Relaxed point defects in MgV2O6 (Pbcn)

Each is one defect in a periodic cell, named by the atoms that it adds and removes. Nearby atoms may have rearranged, and its site needn't be the most stable one. Unless it was free, the lattice is the bulk crystal's, which may come from another functional.

One O vacancy (Mg16O95V32, charge +2), loosely relaxed in r2SCAN:
143
Lattice="0 5.5703 -9.5997 0 5.5703 9.5997 13.5483 0 0" pbc="T T T"
O 12.466 4.92 -7.694
O 3.421 4.824 -7.643
O 8.112 5.03 -7.434
O 5.453 6.147 -6.96
O 10.127 6.328 -6.736
Mg 13.429 4.36 -5.973
V 8.983 4.548 -5.97
V 4.561 4.561 -6.01
Mg 6.805 7.347 -5.994
V 11.381 7.298 -5.972
O 12.517 6.192 -5.376
O 3.339 3.537 -5.258
O 7.901 3.458 -5.288
O 3.457 6.358 -5.313
O 12.167 3.258 -4.994
O 8.117 6.121 -5.038
O 1.342 7.748 -4.621
O 5.427 5.03 -4.535
O 1.145 4.897 -4.415
O 10.109 4.802 -4.336
O 10.253 7.556 -4.345
O 5.639 7.669 -4.302
V 2.19 3.828 -3.638
Mg 6.788 3.794 -3.603
Mg 13.537 6.544 -3.637
V 4.586 6.579 -3.589
V 8.987 6.585 -3.574
V 11.318 3.803 -3.531
O 3.323 2.06 -2.867
O 7.874 2.107 -2.899
O 3.428 4.84 -2.858
O 12.429 4.896 -2.904
O 3.31 7.623 -2.853
O 7.913 7.683 -2.891
O 12.193 2.224 -2.64
O 8.106 5.02 -2.642
O 12.23 7.784 -2.64
O 1.32 3.363 -2.182
O 5.442 6.143 -2.127
O 1.291 8.919 -2.122
O 5.631 3.469 -1.916
O 10.209 3.537 -1.94
O 1.124 6.255 -1.918
O 10.113 6.324 -1.938
O 5.634 9.046 -1.908
O 10.223 9.11 -1.939
V 2.187 1.759 -1.236
Mg 6.784 1.769 -1.202
V 11.299 1.757 -1.193
V 4.561 4.549 -1.227
V 8.96 4.556 -1.168
Mg 13.514 4.551 -1.19
V 11.357 7.324 -1.176
V 2.173 7.354 -1.229
Mg 6.819 7.361 -1.196
V 4.575 10.141 -1.216
V 8.985 10.113 -1.177
Mg 13.5 10.145 -1.184
O 12.367 0.627 -0.544
O 3.425 0.77 -0.472
O 7.891 3.448 -0.504
O 12.427 6.229 -0.485
O 7.905 9.027 -0.486
O 3.309 9.152 -0.452
O 3.317 3.541 -0.446
O 3.434 6.336 -0.449
O 8.098 0.542 -0.234
O 12.219 3.303 -0.233
O 8.102 6.108 -0.242
O 12.226 8.889 -0.221
O 1.307 2.233 0.222
O 5.416 5.016 0.254
O 1.337 7.82 0.255
O 5.435 10.598 0.26
O 10.108 4.802 0.45
O 10.207 2.016 0.459
O 5.623 2.124 0.492
O 1.125 4.89 0.501
O 10.215 7.584 0.467
O 5.631 7.716 0.465
O 10.122 10.371 0.464
O 1.106 10.561 0.56
Mg 13.413 1.087 1.057
V 2.212 3.793 1.139
V 4.529 6.628 1.075
V 4.591 1 1.175
V 8.966 1.018 1.228
Mg 6.802 3.794 1.179
V 11.338 3.808 1.224
V 8.976 6.596 1.23
Mg 13.52 6.59 1.212
V 2.183 9.426 1.168
Mg 6.8 9.382 1.205
V 11.361 9.387 1.24
O 7.894 2.118 1.905
O 12.423 4.897 1.902
O 3.363 7.572 1.943
O 7.893 7.693 1.9
O 3.275 1.96 1.96
O 3.41 4.766 1.969
O 12.223 2.239 2.156
O 8.106 5.012 2.152
O 12.223 7.823 2.197
O 1.319 3.211 2.637
O 5.483 6.135 2.624
O 1.341 8.915 2.644
O 10.215 3.537 2.847
O 5.673 3.491 2.886
O 1.136 6.235 2.89
O 10.096 6.32 2.854
O 5.642 9.06 2.887
O 10.22 9.13 2.858
V 4.75 4.74 3.494
V 8.978 4.529 3.614
Mg 13.534 4.512 3.579
V 2.19 7.331 3.587
V 11.334 7.295 3.65
Mg 6.808 7.39 3.598
V 2.552 2.192 3.732
O 7.904 3.438 4.309
O 12.416 6.191 4.3
O 3.45 6.317 4.34
O 3.393 3.543 4.379
O 12.227 3.294 4.555
O 8.077 6.1 4.55
O 5.469 5.005 5.045
O 1.316 7.793 5.039
O 1.141 4.846 5.271
O 10.108 4.78 5.251
O 10.184 7.556 5.252
O 5.636 7.681 5.278
Mg 6.805 3.77 6.007
V 11.345 3.786 6.016
V 4.55 6.623 5.984
V 8.937 6.573 6.015
Mg 13.51 6.566 5.994
V 2.195 3.814 6.056
O 3.422 4.844 6.746
O 12.425 4.879 6.691
O 8.101 5.005 6.959
O 5.42 6.134 7.447
O 1.115 6.24 7.674
O 10.072 6.323 7.655

One V vacancy (Mg16O96V31, charge -5), loosely relaxed in r2SCAN:
143
Lattice="0 5.5703 -9.5997 0 5.5703 9.5997 13.5483 0 0" pbc="T T T"
O 12.334 4.838 -7.678
O 3.408 4.852 -7.654
O 8.084 4.976 -7.468
O 5.444 6.134 -6.946
O 10.078 6.305 -6.768
O 0.887 6.183 -6.63
V 8.954 4.548 -6.001
Mg 0.075 4.586 -6.042
Mg 6.71 7.357 -5.99
V 11.283 7.372 -5.973
V 4.593 4.635 -5.92
O 7.912 3.449 -5.278
O 3.35 3.514 -5.257
O 12.374 6.292 -5.313
O 12.23 3.352 -5.07
O 8.105 6.117 -5.064
O 3.603 6.176 -5.141
O 5.57 4.945 -4.513
O 1.216 7.94 -4.401
O 10.12 4.797 -4.342
O 1.128 4.867 -4.297
O 10.187 7.597 -4.324
O 5.672 7.671 -4.311
V 2.243 3.797 -3.651
Mg 0.067 6.526 -3.718
V 4.47 6.59 -3.726
Mg 6.798 3.728 -3.558
V 11.366 3.795 -3.596
V 8.956 6.568 -3.568
O 3.341 2.019 -2.884
O 7.937 2.08 -2.854
O 3.455 4.792 -2.876
O 12.436 4.882 -2.895
O 7.893 7.655 -2.867
O 3.333 7.617 -2.824
O 12.23 2.213 -2.654
O 12.22 7.771 -2.676
O 8.136 4.988 -2.642
O 1.331 3.33 -2.186
O 5.411 6.069 -2.155
O 1.39 8.967 -2.053
O 1.109 6.277 -1.95
O 5.717 3.417 -1.897
O 10.237 3.532 -1.936
O 10.118 6.314 -1.932
O 5.655 9.013 -1.907
O 10.198 9.091 -1.94
V 4.634 4.554 -1.253
V 4.492 10.106 -1.307
V 2.214 1.805 -1.231
Mg 6.769 1.772 -1.167
V 11.362 1.76 -1.177
V 9.008 4.545 -1.157
Mg 0.097 4.586 -1.214
Mg 6.661 7.318 -1.234
V 11.373 7.331 -1.2
V 2.176 7.379 -1.236
V 8.943 10.102 -1.173
Mg 0.065 10.167 -1.176
O 3.369 3.566 -0.586
O 3.441 0.785 -0.503
O 7.936 3.466 -0.459
O 12.433 6.245 -0.488
O 7.88 9.017 -0.478
O 12.433 0.707 -0.442
O 3.418 6.358 -0.432
O 3.349 9.114 -0.396
O 8.117 0.538 -0.258
O 12.227 3.378 -0.264
O 8.092 6.138 -0.266
O 12.215 8.915 -0.286
O 1.322 2.257 0.227
O 1.309 7.801 0.247
O 5.407 10.641 0.201
O 5.468 5.025 0.252
O 10.203 2.026 0.442
O 1.159 4.869 0.448
O 10.082 10.369 0.446
O 5.736 2.121 0.493
O 10.104 4.814 0.467
O 10.214 7.583 0.456
O 5.637 7.681 0.486
O 1.119 10.477 0.503
V 8.987 1.009 1.226
V 4.573 1.057 1.155
Mg 6.716 3.775 1.211
V 11.392 3.788 1.225
Mg 0.087 6.505 1.182
V 4.542 6.578 1.16
V 8.956 6.578 1.201
V 11.322 9.336 1.186
V 2.224 9.414 1.202
Mg 6.643 9.399 1.166
Mg 0.114 1.05 1.32
V 2.17 3.733 1.292
O 3.4 2.144 1.684
O 7.916 2.089 1.931
O 12.422 4.904 1.928
O 3.333 7.605 1.944
O 7.893 7.663 1.909
O 3.46 4.834 1.969
O 12.169 2.256 2.123
O 8.089 5.006 2.145
O 12.226 7.753 2.128
O 1.246 3.459 2.624
O 5.449 6.141 2.629
O 1.329 8.861 2.641
O 5.657 3.461 2.908
O 10.197 3.563 2.874
O 1.121 6.231 2.897
O 10.102 6.326 2.865
O 5.637 9.084 2.88
O 10.198 9.079 2.866
V 4.539 4.565 3.569
V 8.955 4.569 3.621
V 2.208 7.335 3.575
V 11.354 7.345 3.593
Mg 6.695 7.397 3.586
Mg 0.002 4.591 3.657
O 7.901 3.477 4.329
O 3.451 6.346 4.325
O 12.406 6.265 4.337
O 3.382 3.669 4.435
O 8.105 6.16 4.538
O 12.174 3.378 4.554
O 5.498 5.073 5.029
O 1.323 7.795 5.032
O 10.091 4.827 5.28
O 1.091 4.943 5.315
O 10.221 7.597 5.271
O 5.665 7.673 5.302
V 2.055 3.627 5.842
Mg 6.69 3.758 5.995
V 11.337 3.8 6.04
V 4.602 6.544 6.013
Mg 0.055 6.57 6.008
V 8.988 6.568 6.009
O 12.405 4.878 6.75
O 3.517 4.852 6.802
O 8.098 4.989 6.944
O 5.514 6.143 7.45
O 1.115 6.272 7.699
O 10.133 6.312 7.662

One V vacancy (Mg16O96V31, charge -4, atomic moments summing to 0.8 μB), loosely relaxed in r2SCAN:
143
Lattice="0 5.5703 -9.5997 0 5.5703 9.5997 13.5483 0 0" pbc="T T T"
O 3.4 4.848 -7.652
O 12.358 4.853 -7.684
O 8.103 4.989 -7.456
O 5.446 6.135 -6.951
O 1.044 6.142 -6.769
O 10.11 6.316 -6.737
V 8.97 4.541 -5.989
Mg 0.064 4.584 -6.025
V 11.344 7.339 -5.967
Mg 6.7 7.366 -5.993
V 4.592 4.638 -5.912
O 3.348 3.519 -5.254
O 7.917 3.455 -5.274
O 12.417 6.253 -5.292
O 12.227 3.35 -5.064
O 8.111 6.133 -5.059
O 3.609 6.18 -5.142
O 5.574 4.95 -4.508
O 1.198 7.894 -4.427
O 10.121 4.798 -4.34
O 1.129 4.898 -4.313
O 10.211 7.587 -4.338
O 5.675 7.676 -4.306
V 2.231 3.812 -3.654
V 4.475 6.595 -3.723
Mg 6.788 3.723 -3.556
V 11.367 3.789 -3.588
Mg 0.047 6.525 -3.617
V 8.958 6.57 -3.578
O 3.338 2.027 -2.885
O 7.932 2.083 -2.855
O 3.449 4.794 -2.876
O 12.434 4.873 -2.878
O 7.906 7.659 -2.875
O 3.321 7.617 -2.827
O 12.225 2.209 -2.654
O 8.132 4.995 -2.653
O 12.214 7.775 -2.661
O 1.325 3.335 -2.199
O 5.405 6.076 -2.153
O 1.375 8.952 -2.073
O 5.712 3.422 -1.893
O 10.231 3.531 -1.932
O 1.114 6.257 -1.915
O 10.115 6.315 -1.934
O 5.653 9.016 -1.908
O 10.199 9.093 -1.942
V 4.626 4.556 -1.252
V 4.485 10.108 -1.316
V 2.216 1.801 -1.24
Mg 6.763 1.776 -1.168
V 11.353 1.759 -1.182
Mg 0.096 4.562 -1.187
V 9 4.555 -1.17
Mg 6.657 7.327 -1.231
V 11.363 7.328 -1.184
V 2.185 7.371 -1.223
V 8.948 10.108 -1.179
Mg 0.071 10.156 -1.185
O 3.361 3.572 -0.584
O 12.425 0.691 -0.462
O 3.439 0.789 -0.509
O 7.937 3.478 -0.46
O 12.425 6.243 -0.481
O 7.882 9.032 -0.477
O 3.417 6.362 -0.427
O 3.337 9.115 -0.401
O 8.119 0.551 -0.25
O 8.093 6.147 -0.265
O 12.215 8.916 -0.278
O 12.221 3.359 -0.25
O 1.314 2.265 0.208
O 1.303 7.812 0.247
O 5.398 10.646 0.2
O 5.459 5.034 0.255
O 10.215 2.024 0.46
O 5.741 2.129 0.496
O 10.11 4.823 0.461
O 1.157 4.87 0.467
O 10.212 7.593 0.461
O 5.635 7.691 0.492
O 10.092 10.37 0.454
O 1.115 10.494 0.511
V 4.582 1.06 1.15
Mg 0.064 1.048 1.221
V 8.982 1.007 1.228
Mg 6.709 3.79 1.212
V 11.36 3.803 1.219
Mg 0.088 6.512 1.185
V 4.551 6.584 1.169
V 8.947 6.591 1.208
V 11.332 9.343 1.192
V 2.225 9.412 1.197
Mg 6.64 9.417 1.172
V 2.17 3.73 1.298
O 3.399 2.143 1.673
O 7.924 2.09 1.938
O 12.41 4.894 1.928
O 3.328 7.609 1.948
O 7.89 7.677 1.912
O 3.447 4.83 1.979
O 12.189 2.235 2.147
O 8.096 5.012 2.14
O 12.225 7.758 2.132
O 1.233 3.431 2.623
O 5.446 6.143 2.631
O 1.322 8.885 2.641
O 5.652 3.464 2.908
O 10.2 3.552 2.862
O 1.117 6.238 2.901
O 10.101 6.328 2.864
O 5.639 9.091 2.885
O 10.207 9.084 2.866
Mg 0.003 4.591 3.648
V 4.53 4.557 3.578
V 8.964 4.564 3.615
V 2.211 7.338 3.575
V 11.354 7.34 3.598
Mg 6.689 7.4 3.589
O 7.905 3.479 4.324
O 3.441 6.343 4.326
O 12.406 6.258 4.335
O 3.377 3.651 4.438
O 12.18 3.356 4.549
O 8.102 6.16 4.536
O 5.49 5.072 5.026
O 1.32 7.807 5.029
O 10.095 4.82 5.271
O 1.088 4.913 5.31
O 10.22 7.597 5.271
O 5.659 7.671 5.302
V 2.037 3.584 5.833
Mg 6.686 3.768 5.993
V 11.333 3.794 6.037
V 4.594 6.545 6.016
Mg 0.063 6.563 6.001
V 8.979 6.571 6.003
O 12.403 4.873 6.738
O 3.515 4.856 6.8
O 8.099 4.991 6.942
O 5.51 6.143 7.451
O 1.117 6.266 7.693
O 10.123 6.313 7.666

One interstitial O atom (Mg16O97V32, charge -2), loosely relaxed in r2SCAN:
145
Lattice="0 5.5703 -9.5997 0 5.5703 9.5997 13.5483 0 0" pbc="T T T"
O 3.46 4.788 -7.693
O 12.423 4.912 -7.673
O 8.125 4.987 -7.451
O 5.554 6.075 -7.025
O 1.148 6.274 -6.657
O 10.106 6.321 -6.728
V 4.565 4.54 -5.993
V 8.98 4.537 -5.976
Mg 0.015 4.603 -5.986
Mg 6.728 7.328 -5.963
V 11.33 7.349 -5.951
V 2.196 7.423 -5.983
O 3.598 6.181 -5.503
O 3.33 3.506 -5.262
O 7.907 3.451 -5.278
O 12.413 6.284 -5.255
O 12.225 3.357 -5.046
O 8.084 6.108 -5.042
O 0.845 8.243 -4.952
O 5.443 5.007 -4.543
O 10.105 4.814 -4.333
O 1.12 4.941 -4.314
O 10.171 7.587 -4.328
O 5.511 7.66 -4.296
O 2.546 7.341 -4.095
V 4.314 6.597 -3.731
V 2.176 3.82 -3.634
Mg 6.761 3.785 -3.594
V 11.372 3.826 -3.572
V 8.948 6.569 -3.573
Mg 0.183 6.762 -3.647
O 3.341 2.025 -2.878
O 7.913 2.088 -2.879
O 3.423 4.824 -2.914
O 12.429 4.926 -2.898
O 7.86 7.65 -2.886
O 12.219 7.82 -2.665
O 12.22 2.248 -2.648
O 8.118 4.992 -2.634
O 3.678 7.586 -2.303
O 1.31 3.361 -2.181
O 5.428 6 -2.166
O 1.32 8.887 -2.207
O 5.686 3.392 -1.923
O 10.238 3.554 -1.926
O 1.193 6.294 -1.907
O 10.116 6.336 -1.938
O 5.685 9.043 -1.897
O 10.204 9.109 -1.928
V 4.703 4.591 -1.255
V 2.243 1.774 -1.227
Mg 6.763 1.752 -1.207
V 11.348 1.776 -1.177
V 8.988 4.545 -1.159
Mg 0.024 4.623 -1.227
V 2.319 7.324 -1.17
Mg 6.689 7.292 -1.228
V 11.355 7.349 -1.193
V 4.564 10.113 -1.25
V 8.943 10.116 -1.164
Mg 0.045 10.155 -1.209
O 3.451 0.745 -0.488
O 12.431 0.706 -0.474
O 7.936 3.438 -0.473
O 3.343 3.526 -0.519
O 12.433 6.275 -0.484
O 7.892 9.011 -0.481
O 3.302 9.153 -0.436
O 8.112 6.125 -0.256
O 3.402 6.21 -0.274
O 12.232 8.937 -0.252
O 8.117 0.543 -0.241
O 12.233 3.37 -0.236
O 1.349 2.25 0.211
O 5.519 4.959 0.237
O 5.449 10.568 0.206
O 1.364 7.85 0.295
O 1.127 4.938 0.446
O 10.221 2.023 0.47
O 5.673 2.095 0.47
O 10.121 4.823 0.474
O 5.63 7.641 0.472
O 10.222 7.599 0.455
O 10.113 10.376 0.47
O 1.108 10.526 0.503
V 2.276 3.859 1.04
V 4.608 0.995 1.189
V 8.992 1.006 1.237
Mg 0.05 1.053 1.225
Mg 6.789 3.735 1.214
V 11.375 3.815 1.237
Mg 0.046 6.58 1.21
V 4.529 6.58 1.197
V 8.982 6.587 1.214
Mg 6.737 9.344 1.197
V 2.169 9.406 1.179
V 11.37 9.382 1.221
O 3.379 1.985 1.931
O 7.914 2.082 1.936
O 3.507 4.819 1.9
O 12.452 4.88 1.949
O 7.909 7.674 1.906
O 3.365 7.608 1.992
O 12.229 7.802 2.144
O 12.214 2.241 2.177
O 8.099 5.012 2.153
O 1.413 3.322 2.473
O 5.466 6.098 2.655
O 1.323 8.929 2.663
O 5.67 3.414 2.887
O 10.184 3.553 2.858
O 1.147 6.234 2.894
O 10.113 6.33 2.856
O 5.667 9.03 2.874
O 10.228 9.11 2.868
V 4.618 4.557 3.537
Mg 0.109 4.393 3.647
V 8.952 4.548 3.631
V 2.201 7.342 3.593
V 11.358 7.335 3.615
Mg 6.75 7.367 3.582
O 3.297 3.639 4.22
O 7.878 3.45 4.322
O 3.439 6.343 4.349
O 12.418 6.253 4.314
O 12.056 3.401 4.54
O 8.087 6.137 4.541
O 5.452 4.999 5.036
O 1.31 7.823 5.043
O 10.046 4.839 5.289
O 1.146 5.009 5.323
O 10.212 7.595 5.255
O 5.653 7.665 5.281
V 2.147 3.781 5.918
Mg 6.737 3.761 6.003
Mg 0.013 6.59 6.004
V 4.564 6.576 5.963
V 8.982 6.582 6
V 11.307 3.831 6.056
O 3.449 4.759 6.695
O 12.408 4.912 6.719
O 8.085 5 6.97
O 5.438 6.104 7.428
O 1.134 6.267 7.689
O 10.121 6.337 7.663

One interstitial O atom (Mg16O97V32, charge -1, atomic moments summing to 0.9 μB), loosely relaxed in r2SCAN:
145
Lattice="0 5.5703 -9.5997 0 5.5703 9.5997 13.5483 0 0" pbc="T T T"
O 3.461 4.809 -7.69
O 12.432 4.911 -7.681
O 8.124 4.997 -7.451
O 5.54 6.092 -7.019
O 1.171 6.273 -6.681
O 10.105 6.323 -6.733
V 4.572 4.54 -6.004
V 8.984 4.541 -5.977
Mg 0.007 4.593 -5.989
Mg 6.753 7.339 -5.983
V 11.333 7.34 -5.958
V 2.197 7.409 -5.971
O 3.572 6.193 -5.484
O 3.34 3.516 -5.268
O 7.908 3.453 -5.282
O 12.413 6.262 -5.271
O 12.226 3.349 -5.043
O 8.091 6.113 -5.044
O 0.887 8.144 -4.917
O 5.452 5.001 -4.55
O 10.109 4.812 -4.335
O 1.136 4.95 -4.321
O 10.183 7.588 -4.331
O 5.543 7.653 -4.316
O 2.617 7.398 -3.945
V 4.386 6.563 -3.746
V 2.18 3.82 -3.633
Mg 6.781 3.791 -3.594
V 11.369 3.824 -3.573
V 8.953 6.577 -3.575
Mg 0.105 6.695 -3.63
O 3.341 2.028 -2.877
O 7.912 2.094 -2.884
O 3.434 4.822 -2.908
O 12.435 4.928 -2.901
O 7.866 7.663 -2.892
O 12.219 7.817 -2.656
O 12.222 2.249 -2.645
O 8.12 5.001 -2.636
O 3.712 7.556 -2.349
O 1.316 3.366 -2.18
O 5.446 6.021 -2.17
O 1.351 8.882 -2.193
O 5.683 3.399 -1.923
O 10.237 3.555 -1.93
O 1.153 6.284 -1.893
O 10.114 6.338 -1.939
O 5.674 9.044 -1.899
O 10.206 9.109 -1.931
V 4.686 4.579 -1.266
V 2.239 1.772 -1.232
Mg 6.774 1.752 -1.21
V 11.349 1.769 -1.176
V 8.989 4.545 -1.163
Mg 0 4.595 -1.215
Mg 6.723 7.299 -1.225
V 11.35 7.345 -1.188
V 4.57 10.119 -1.232
V 8.953 10.114 -1.167
Mg 0.033 10.151 -1.213
V 2.218 7.329 -1.114
O 3.45 0.748 -0.484
O 12.435 0.694 -0.481
O 7.93 3.44 -0.482
O 3.343 3.545 -0.513
O 12.421 6.259 -0.481
O 7.893 9.01 -0.487
O 3.3 9.132 -0.432
O 8.113 6.12 -0.251
O 3.386 6.265 -0.325
O 12.232 8.93 -0.251
O 8.113 0.541 -0.242
O 12.228 3.355 -0.233
O 1.352 2.249 0.214
O 5.494 4.982 0.228
O 5.447 10.568 0.219
O 1.306 7.827 0.302
O 10.222 2.021 0.466
O 5.666 2.103 0.466
O 10.12 4.817 0.472
O 1.122 4.93 0.454
O 5.632 7.648 0.467
O 10.219 7.598 0.456
O 10.114 10.374 0.465
O 1.12 10.506 0.495
V 2.263 3.851 1.056
Mg 0.037 1.042 1.212
V 4.602 1.015 1.19
V 8.987 1.009 1.233
Mg 6.789 3.754 1.199
V 11.363 3.805 1.237
Mg 13.541 6.548 1.231
V 4.547 6.589 1.202
V 8.983 6.59 1.217
V 2.195 9.415 1.191
Mg 6.762 9.35 1.197
V 11.37 9.383 1.22
O 3.372 2.007 1.938
O 7.911 2.094 1.922
O 3.495 4.839 1.892
O 7.907 7.679 1.904
O 12.443 4.872 1.95
O 3.351 7.618 1.968
O 12.217 2.233 2.173
O 8.097 5.014 2.153
O 12.221 7.805 2.15
O 1.411 3.331 2.504
O 5.463 6.122 2.655
O 1.334 8.932 2.663
O 5.659 3.437 2.878
O 10.186 3.547 2.856
O 1.14 6.235 2.894
O 10.11 6.329 2.856
O 5.666 9.033 2.866
O 10.227 9.114 2.866
V 4.602 4.567 3.536
Mg 0.079 4.408 3.636
V 8.955 4.547 3.626
V 2.195 7.344 3.585
V 11.351 7.331 3.622
Mg 6.772 7.373 3.589
O 3.29 3.636 4.232
O 7.878 3.452 4.317
O 12.418 6.245 4.307
O 3.44 6.349 4.342
O 12.087 3.383 4.541
O 8.092 6.132 4.544
O 5.441 5.003 5.035
O 1.315 7.825 5.042
O 10.059 4.83 5.281
O 1.125 4.989 5.304
O 10.214 7.593 5.255
O 5.656 7.672 5.282
V 2.161 3.811 5.923
Mg 6.749 3.771 6
V 11.313 3.825 6.047
Mg 0 6.591 5.998
V 4.569 6.584 5.959
V 8.982 6.582 6.005
O 3.441 4.767 6.699
O 12.413 4.907 6.714
O 8.09 5.006 6.968
O 5.433 6.103 7.431
O 1.137 6.264 7.682
O 10.12 6.334 7.661

One interstitial Mg atom (Mg17O96V32, charge +2), loosely relaxed in r2SCAN:
145
Lattice="0 5.5703 -9.5997 0 5.5703 9.5997 13.5483 0 0" pbc="T T T"
O 12.393 4.87 -7.686
O 3.431 4.827 -7.649
O 8.091 5.051 -7.388
O 5.439 6.233 -6.928
O 0.995 6.164 -6.726
O 10.085 6.33 -6.717
Mg 13.491 4.506 -5.998
V 4.543 4.567 -6.028
Mg 7.087 7.228 -5.997
V 1.953 7.312 -6.015
V 11.336 7.31 -5.953
V 8.998 4.525 -5.944
O 7.907 3.44 -5.267
O 12.382 6.195 -5.267
O 3.349 6.37 -5.302
O 3.323 3.553 -5.244
O 12.226 3.285 -5.021
O 8.162 6.035 -4.95
O 5.395 5.019 -4.537
O 1.217 7.764 -4.532
O 5.64 7.597 -4.407
O 10.139 4.763 -4.324
O 1.123 4.87 -4.304
O 10.216 7.576 -4.309
V 2.216 3.817 -3.612
Mg 6.799 3.818 -3.584
V 11.351 3.761 -3.552
Mg 13.46 6.519 -3.566
V 4.594 6.515 -3.516
V 9.012 6.583 -3.489
O 7.898 2.118 -2.885
O 12.427 4.854 -2.857
O 3.347 7.581 -2.882
O 7.902 7.684 -2.873
O 3.329 2.074 -2.849
O 3.457 4.86 -2.838
O 12.221 2.193 -2.628
O 8.122 5.011 -2.603
O 12.208 7.79 -2.615
O 1.387 8.882 -2.155
O 1.351 3.345 -2.131
O 5.506 6.166 -2.116
O 5.637 3.506 -1.887
O 10.219 3.512 -1.921
O 1.112 6.228 -1.905
O 10.115 6.31 -1.911
O 5.637 9.046 -1.93
O 10.205 9.108 -1.935
V 2.119 7.397 -1.278
V 11.343 1.728 -1.172
V 2.145 1.778 -1.216
Mg 6.813 1.798 -1.194
Mg 13.526 4.532 -1.168
V 4.549 4.555 -1.167
Mg 6.85 7.385 -1.159
V 4.57 10.132 -1.235
V 8.974 10.12 -1.19
Mg 13.542 10.095 -1.221
V 8.998 4.525 -1.145
V 11.363 7.324 -1.134
O 12.408 0.616 -0.502
O 3.437 0.771 -0.455
O 7.898 3.45 -0.472
O 12.434 6.219 -0.471
O 3.469 6.356 -0.473
O 7.899 9.04 -0.474
O 3.333 3.543 -0.416
O 3.355 9.144 -0.438
O 8.094 0.543 -0.233
O 12.226 3.291 -0.223
O 8.114 6.112 -0.213
O 12.221 8.882 -0.238
O 1.347 7.781 0.248
O 1.308 2.2 0.252
O 5.426 5.045 0.294
O 5.445 10.617 0.263
O 10.225 1.994 0.466
O 5.628 2.143 0.482
O 10.122 4.786 0.471
O 1.131 4.869 0.507
O 10.226 7.584 0.478
O 5.639 7.747 0.467
O 1.119 10.448 0.48
O 10.097 10.368 0.474
V 4.502 6.663 1.026
V 4.567 1 1.066
V 8.98 1.008 1.216
Mg 13.47 0.976 1.176
V 2.22 3.807 1.207
Mg 6.801 3.819 1.216
V 11.356 3.782 1.237
Mg 13.54 6.559 1.217
V 2.204 9.389 1.174
Mg 6.806 9.4 1.213
V 11.321 9.354 1.223
V 8.969 6.593 1.252
O 3.323 2.02 1.944
O 7.916 2.141 1.875
O 12.433 4.877 1.916
O 3.351 7.597 1.936
O 7.899 7.706 1.911
O 3.394 4.836 1.963
O 12.203 2.21 2.179
O 8.111 5.035 2.174
O 12.228 7.783 2.177
O 1.342 8.891 2.649
O 1.295 3.29 2.67
O 5.456 6.213 2.654
O 10.209 3.544 2.868
O 5.63 3.612 2.888
O 1.136 6.243 2.906
O 10.105 6.321 2.874
O 5.641 9.082 2.89
O 10.212 9.097 2.866
Mg 4.507 2.201 3.569
V 8.987 4.544 3.636
Mg 13.515 4.545 3.618
V 4.679 4.906 3.555
V 11.361 7.308 3.635
V 2.167 7.361 3.593
Mg 6.82 7.408 3.617
O 7.906 3.43 4.306
O 12.426 6.202 4.315
O 3.348 3.574 4.378
O 3.462 6.348 4.35
O 12.204 3.31 4.569
O 8.093 6.116 4.564
O 5.474 5.054 5.083
O 1.327 7.79 5.066
O 10.102 4.796 5.265
O 1.152 4.879 5.287
O 10.217 7.57 5.275
O 5.647 7.716 5.302
V 2.299 3.826 5.9
Mg 6.799 3.75 5.989
V 11.337 3.789 6.033
Mg 13.523 6.543 6
V 8.963 6.586 6.028
V 4.577 6.655 6.025
O 12.427 4.872 6.707
O 3.444 4.847 6.76
O 8.09 5.008 6.955
O 5.442 6.165 7.475
O 1.121 6.234 7.683
O 10.09 6.305 7.671
